Relaxed structures from a DFT study of HBr adsorbed on chlorinated rutile TiO2(110), with 2.6 terminal Cl and 2.6 bridging Cl per nm²

They can include metastable forms and reference structures, such as a clean host or a free molecule. Learned potentials proposed many of the starting structures, and made any amorphous part.

A slab (BrCl6H13O75Ti36), relaxed in r2SCAN+rVV10 with the first 54 atoms held:
131
Lattice="10.9719 0 0 3.3121 10.4601 0 0 0 28" pbc="T T F"
H 0.694 0.504 5
H 3.074 2.247 5
H 5.455 3.991 5
H 7.835 5.734 5
H 10.216 7.477 5
H 12.597 9.221 5
H 6.2 1.511 5.433
O 2.484 1.582 5.391
O 4.865 3.325 5.391
H 8.581 3.255 5.433
H 10.962 4.998 5.433
O 7.245 5.068 5.391
H 2.371 6.741 5.433
O 9.626 6.812 5.391
H 4.751 8.485 5.433
O 12.007 8.555 5.391
H 7.132 10.228 5.433
O 3.415 10.299 5.391
O 6.676 0.872 6.001
O 9.057 2.615 6.001
O 11.438 4.358 6.001
O 2.846 6.102 6.001
O 5.227 7.845 6.001
O 7.608 9.588 6.001
Ti 0 0 7.27
Ti 5.486 0 7.27
O 9.032 0.152 7.27
O 4.321 1.591 7.27
Ti 2.381 1.743 7.27
Ti 7.867 1.743 7.27
O 11.413 1.895 7.27
O 6.701 3.335 7.27
Ti 4.761 3.487 7.27
Ti 10.247 3.487 7.27
O 2.821 3.639 7.27
O 9.082 5.078 7.27
Ti 1.656 5.23 7.27
Ti 7.142 5.23 7.27
O 5.202 5.382 7.27
O 11.463 6.821 7.27
Ti 4.037 6.973 7.27
Ti 9.523 6.973 7.27
O 7.583 7.125 7.27
O 2.871 8.565 7.27
Ti 6.417 8.717 7.27
Ti 11.903 8.717 7.27
O 9.963 8.869 7.27
O 5.252 10.308 7.27
O 6.676 0.872 8.538
O 9.057 2.615 8.538
O 11.438 4.358 8.538
O 2.846 6.102 8.538
O 5.227 7.845 8.538
O 7.608 9.588 8.538
O 2.42 1.742 9.288
O 4.768 3.458 9.286
O 7.168 5.216 9.267
O 9.562 6.976 9.289
O 11.907 8.697 9.287
O 3.333 10.449 9.268
Ti 5.915 4.309 10.438
Ti 8.402 6.132 10.443
Ti 13.073 9.541 10.426
O 8.626 0.716 10.532
Ti 1.273 0.909 10.45
O 11.001 2.457 10.526
Ti 9.074 2.608 10.549
O 7.139 2.748 10.545
O 2.416 4.202 10.529
O 9.511 4.488 10.541
O 4.804 5.947 10.511
Ti 2.856 6.082 10.532
O 11.901 6.239 10.547
O 7.178 7.689 10.52
O 3.308 7.984 10.535
Ti 7.62 9.582 10.543
O 5.687 9.724 10.536
Ti 6.691 0.855 10.557
O 4.765 1.007 10.568
Ti 11.456 4.35 10.561
Ti 5.244 7.833 10.568
O 9.562 9.439 10.551
Ti 3.594 2.61 10.734
Ti 10.725 7.828 10.72
O 0.007 0.006 11.757
O 2.378 1.722 11.831
O 4.799 3.498 11.828
O 7.16 5.219 11.757
O 9.517 6.956 11.828
O 11.936 8.723 11.836
O 11.468 4.351 12.505
O 2.875 6.061 12.497
O 5.248 7.826 12.534
O 7.62 9.565 12.513
O 6.708 0.863 12.583
O 9.071 2.593 12.564
Ti 7.158 5.215 13.516
Ti 3.327 10.445 13.516
Ti 4.016 6.936 13.641
Ti 7.894 1.729 13.687
O 2.926 8.563 13.732
O 9.076 0.157 13.832
O 11.412 1.864 13.806
O 6.749 3.34 13.83
Ti 10.364 3.55 13.841
O 9.073 5.048 13.796
O 5.242 5.388 13.779
O 11.468 6.823 13.845
O 7.566 7.079 13.813
Ti 6.502 8.74 13.846
O 5.231 10.275 13.807
O 4.337 1.594 13.861
O 2.857 3.619 13.866
Ti 1.648 5.161 13.899
Ti 11.921 8.697 13.914
O 10.001 8.849 13.868
Ti 8.712 10.397 13.875
Ti 2.375 1.708 14.022
Ti 4.796 3.495 14.018
Ti 9.526 6.942 14.019
O 11.473 4.367 15.015
O 7.602 9.557 15.01
O 2.846 6.133 15.063
Cl 6.666 0.825 15.639
Cl 9.123 2.638 15.643
Cl 5.199 7.807 15.626
H 2.506 6.723 15.768
Cl 2.251 1.61 16.227
Cl 4.892 3.692 16.224
Cl 9.38 6.84 16.223
Br 12.299 8.689 16.346

A slab (BrCl6H13O75Ti36), relaxed in r2SCAN+rVV10 with the first 54 atoms held:
131
Lattice="10.9719 0 0 3.3121 10.4601 0 0 0 28" pbc="T T F"
H 0.694 0.504 5
H 3.074 2.247 5
H 5.455 3.991 5
H 7.835 5.734 5
H 10.216 7.477 5
H 12.597 9.221 5
H 6.2 1.511 5.433
O 2.484 1.582 5.391
O 4.865 3.325 5.391
H 8.581 3.255 5.433
H 10.962 4.998 5.433
O 7.245 5.068 5.391
H 2.371 6.741 5.433
O 9.626 6.812 5.391
H 4.751 8.485 5.433
O 12.007 8.555 5.391
H 7.132 10.228 5.433
O 3.415 10.299 5.391
O 6.676 0.872 6.001
O 9.057 2.615 6.001
O 11.438 4.358 6.001
O 2.846 6.102 6.001
O 5.227 7.845 6.001
O 7.608 9.588 6.001
Ti 0 0 7.27
Ti 5.486 0 7.27
O 9.032 0.152 7.27
O 4.321 1.591 7.27
Ti 2.381 1.743 7.27
Ti 7.867 1.743 7.27
O 11.413 1.895 7.27
O 6.701 3.335 7.27
Ti 4.761 3.487 7.27
Ti 10.247 3.487 7.27
O 2.821 3.639 7.27
O 9.082 5.078 7.27
Ti 1.656 5.23 7.27
Ti 7.142 5.23 7.27
O 5.202 5.382 7.27
O 11.463 6.821 7.27
Ti 4.037 6.973 7.27
Ti 9.523 6.973 7.27
O 7.583 7.125 7.27
O 2.871 8.565 7.27
Ti 6.417 8.717 7.27
Ti 11.903 8.717 7.27
O 9.963 8.869 7.27
O 5.252 10.308 7.27
O 6.676 0.872 8.538
O 9.057 2.615 8.538
O 11.438 4.358 8.538
O 2.846 6.102 8.538
O 5.227 7.845 8.538
O 7.608 9.588 8.538
O 0.033 0.005 9.276
O 2.407 1.74 9.309
O 4.761 3.457 9.293
O 7.162 5.219 9.275
O 9.543 6.969 9.278
O 11.919 8.711 9.275
Ti 5.908 4.31 10.441
Ti 13.12 9.587 10.376
O 8.628 0.711 10.536
Ti 1.289 0.924 10.522
O 10.998 2.454 10.545
Ti 9.07 2.625 10.548
O 7.138 2.753 10.543
O 2.416 4.203 10.544
O 9.504 4.49 10.539
O 4.801 5.948 10.528
Ti 2.857 6.097 10.547
Ti 8.359 6.12 10.49
O 11.895 6.247 10.526
O 7.18 7.689 10.532
O 3.299 7.993 10.533
O 9.564 9.438 10.541
Ti 7.609 9.593 10.524
O 5.687 9.731 10.543
Ti 6.696 0.85 10.573
O 4.762 1.008 10.567
Ti 11.464 4.345 10.598
Ti 5.234 7.834 10.648
Ti 10.668 7.778 10.584
Ti 3.597 2.619 10.725
O 4.8 3.5 11.83
O 7.17 5.219 11.772
O 9.537 6.962 11.801
O 11.924 8.712 11.789
O 3.309 10.444 11.809
O 2.387 1.721 11.858
O 11.459 4.369 12.506
O 2.848 6.094 12.495
O 5.23 7.849 12.545
O 7.606 9.574 12.508
O 6.701 0.881 12.572
O 9.069 2.598 12.567
Ti 7.165 5.237 13.543
Ti 11.889 8.725 13.574
Ti 3.314 10.457 13.609
Ti 7.884 1.764 13.677
O 9.025 0.136 13.829
O 6.75 3.351 13.83
O 9.083 5.087 13.843
O 5.263 5.402 13.773
Ti 3.931 6.897 13.788
O 7.583 7.092 13.833
O 2.855 8.565 13.843
Ti 6.478 8.755 13.801
O 9.99 8.864 13.832
O 4.353 1.607 13.871
O 11.411 1.867 13.852
O 2.857 3.606 13.865
Ti 10.398 3.584 13.862
O 11.476 6.868 13.888
O 5.212 10.268 13.862
Ti 8.692 10.41 13.891
Ti 4.789 3.522 14.015
Ti 1.692 5.237 13.971
Ti 2.386 1.739 14.052
Ti 9.538 6.97 14.071
O 11.474 4.37 15.04
O 2.882 6.098 15.017
O 7.585 9.568 14.998
Cl 9.078 2.68 15.642
Cl 6.69 0.776 15.655
Cl 5.291 7.745 15.683
Cl 4.933 3.72 16.22
Cl 2.362 1.669 16.253
Cl 9.486 6.99 16.28
H 3.81 9.112 16.589
Br 13.789 10.159 16.628

A slab (BrCl6H13O75Ti36), relaxed in r2SCAN+rVV10 with the first 54 atoms held:
131
Lattice="10.9719 0 0 3.3121 10.4601 0 0 0 28" pbc="T T F"
H 0.694 0.504 5
H 3.074 2.247 5
H 5.455 3.991 5
H 7.835 5.734 5
H 10.216 7.477 5
H 12.597 9.221 5
H 6.2 1.511 5.433
O 2.484 1.582 5.391
O 4.865 3.325 5.391
H 8.581 3.255 5.433
H 10.962 4.998 5.433
O 7.245 5.068 5.391
H 2.371 6.741 5.433
O 9.626 6.812 5.391
H 4.751 8.485 5.433
O 12.007 8.555 5.391
H 7.132 10.228 5.433
O 3.415 10.299 5.391
O 6.676 0.872 6.001
O 9.057 2.615 6.001
O 11.438 4.358 6.001
O 2.846 6.102 6.001
O 5.227 7.845 6.001
O 7.608 9.588 6.001
Ti 0 0 7.27
Ti 5.486 0 7.27
O 9.032 0.152 7.27
O 4.321 1.591 7.27
Ti 2.381 1.743 7.27
Ti 7.867 1.743 7.27
O 11.413 1.895 7.27
O 6.701 3.335 7.27
Ti 4.761 3.487 7.27
Ti 10.247 3.487 7.27
O 2.821 3.639 7.27
O 9.082 5.078 7.27
Ti 1.656 5.23 7.27
Ti 7.142 5.23 7.27
O 5.202 5.382 7.27
O 11.463 6.821 7.27
Ti 4.037 6.973 7.27
Ti 9.523 6.973 7.27
O 7.583 7.125 7.27
O 2.871 8.565 7.27
Ti 6.417 8.717 7.27
Ti 11.903 8.717 7.27
O 9.963 8.869 7.27
O 5.252 10.308 7.27
O 6.676 0.872 8.538
O 9.057 2.615 8.538
O 11.438 4.358 8.538
O 2.846 6.102 8.538
O 5.227 7.845 8.538
O 7.608 9.588 8.538
O 2.418 1.743 9.297
O 4.765 3.455 9.294
O 7.165 5.217 9.275
O 9.552 6.971 9.29
O 11.909 8.701 9.281
O 3.34 10.456 9.268
Ti 5.912 4.307 10.445
Ti 13.106 9.567 10.374
O 8.629 0.709 10.53
Ti 1.293 0.925 10.486
O 10.999 2.452 10.533
Ti 9.073 2.62 10.543
O 7.139 2.749 10.546
O 2.418 4.201 10.539
O 9.505 4.488 10.543
O 4.802 5.945 10.523
Ti 8.365 6.121 10.476
O 11.896 6.246 10.538
O 7.183 7.688 10.527
O 3.299 7.991 10.537
O 9.566 9.437 10.545
Ti 7.61 9.59 10.524
O 5.689 9.731 10.541
Ti 6.7 0.847 10.573
O 4.767 1.008 10.574
Ti 11.464 4.347 10.596
Ti 2.86 6.092 10.552
Ti 5.238 7.83 10.648
Ti 10.679 7.785 10.631
Ti 3.602 2.62 10.732
O 2.384 1.721 11.842
O 4.802 3.499 11.836
O 7.167 5.214 11.771
O 9.528 6.963 11.82
O 11.922 8.721 11.827
O 14.278 10.455 11.767
O 11.468 4.359 12.503
O 2.858 6.084 12.496
O 5.244 7.832 12.537
O 7.618 9.562 12.508
O 6.721 0.865 12.586
O 9.067 2.587 12.565
Ti 7.164 5.219 13.539
Ti 3.331 10.451 13.532
Ti 7.906 1.751 13.687
Ti 11.915 8.703 13.659
O 11.416 1.862 13.819
O 9.083 5.068 13.829
O 5.264 5.39 13.795
Ti 3.95 6.886 13.792
O 7.575 7.079 13.825
O 2.898 8.578 13.798
Ti 6.472 8.732 13.823
O 5.223 10.271 13.81
O 9.063 0.142 13.871
O 4.349 1.594 13.875
O 6.753 3.338 13.85
O 2.858 3.595 13.872
Ti 10.405 3.577 13.858
O 11.466 6.848 13.877
O 10.004 8.863 13.88
Ti 8.691 10.382 13.866
Ti 2.379 1.722 14.041
Ti 4.79 3.499 14.031
Ti 1.703 5.225 13.965
Ti 9.529 6.952 14.057
O 11.479 4.364 15.036
O 2.873 6.11 15.016
O 7.591 9.555 14.996
Cl 9.12 2.633 15.647
Cl 6.639 0.823 15.687
Cl 5.233 7.826 15.663
Cl 2.256 1.587 16.245
Cl 4.882 3.698 16.236
Cl 9.389 6.899 16.265
Br 12.369 8.775 16.562
H 11.345 9.792 16.594
